Relaxed point defects in Ti2CN (P4/mmm)

Each is one defect in a periodic cell, named by the atoms that it adds and removes. Nearby atoms may have rearranged, and its site needn't be the most stable one. Unless it was free, the lattice is the bulk crystal's, which may come from another functional.

V in place of one Ti atom (C18N18Ti35V, net moment 0.7 μB), relaxed in r2SCAN:
72
Lattice="-3.0246 -3.0246 8.5501 6.0492 -6.0492 4.2751 3.0246 9.0738 0" pbc="T T T"
Ti 0.014 0.019 0.008
N 1.511 4.533 0.003
Ti 1.513 -1.505 2.138
C 0.014 0.013 2.137
C 3.011 0.013 2.138
V 1.512 1.512 2.138
Ti 4.527 1.513 2.134
C 3.01 3.011 2.138
Ti 1.512 4.529 2.137
Ti 4.527 4.53 2.142
C 3.025 6.049 2.138
C 6.046 6.048 2.138
N 4.54 -4.537 4.278
Ti 3.037 -3.015 4.276
Ti 6.066 -3.043 4.283
N -1.509 -1.512 4.279
N 1.514 -1.508 4.272
N 4.537 -1.512 4.275
Ti 0.017 0.016 4.266
Ti 3.008 0.018 4.267
Ti 6.037 -0.009 4.274
N 1.512 1.512 4.277
N 4.534 1.512 4.272
N 7.562 1.512 4.274
Ti 0.018 3.011 4.268
Ti 3.011 3.005 4.267
Ti 6.049 3.025 4.275
N 1.513 4.532 4.272
N 4.537 4.537 4.276
Ti 3.024 6.047 4.271
Ti 1.515 -4.536 6.41
Ti 4.547 -4.537 6.416
C 0 -3.024 6.411
C 3.026 -3.025 6.412
C 6.063 -3.038 6.412
Ti -1.511 -1.513 6.402
Ti 1.514 -1.511 6.413
Ti 4.545 -1.522 6.414
C 0 0 6.413
C 3.027 -0.003 6.414
C 6.053 0.001 6.412
Ti 1.511 1.513 6.423
Ti 4.538 1.51 6.416
Ti 7.571 1.519 6.408
C 0 3.024 6.415
C 3.025 3.025 6.414
C 6.051 3.026 6.411
Ti 1.512 4.537 6.413
Ti 3.03 -6.055 8.547
N 1.512 -4.534 8.55
N 4.541 -4.537 8.547
N -1.512 -1.512 8.548
Ti 6.042 -0.007 8.547
N 1.509 1.512 8.547
Ti -0.018 -3.011 8.557
Ti 3.025 -3.025 8.55
N 1.508 -1.513 8.553
N 4.537 -1.515 8.551
Ti -0.017 -0.016 8.56
Ti 3.019 0.006 8.553
N 4.537 1.512 8.55
Ti 0.001 3.026 8.554
Ti 3.031 3.032 8.553
N 1.512 4.542 8.554
C 3.022 -6.046 10.686
Ti 1.504 -4.527 10.686
Ti 4.536 -4.538 10.687
C 3.023 -3.024 10.688
Ti 4.535 -1.513 10.69
C 3.023 -0.001 10.689
C 6.049 -0.001 10.686
Ti 4.536 1.514 10.684
